Relaxed surfaces of LaZr3N5 (P2/m)

Miller indices refer to the conventional cell with roughly a = 5.7 Å, b = 3.3 Å, c = 13.6 Å, beta = 98.0°. A slab's termination, or an adsorbate's site, needn't be the most stable one. Unless it was free, the lattice is the bulk crystal's, which may come from another functional.

A (001) slab (2 La, 10 N and 6 Zr atoms), relaxed in r2SCAN with the first 7 atoms held:
18
Lattice="3.3326 0 0 0 5.5869 0 0 0 28.2772" pbc="T T F"
N 0 3.669 11.812
N 1.666 0.991 11.903
La 0 1.988 13.487
N 1.666 3.043 15.524
N 0 0.348 15.644
Zr 0 4.024 16.469
Zr 1.666 1.192 16.639
La 0 3.854 7.948
N 0 2.141 9.295
N 1.666 4.674 9.467
Zr 1.666 2.704 10.576
Zr 0 5.443 10.856
N 0 2.176 17.911
N 1.666 4.914 17.853
Zr 1.666 3.148 19.426
Zr 0 0.348 19.48
N 1.666 1.246 20.226
N 0 4.035 20.231
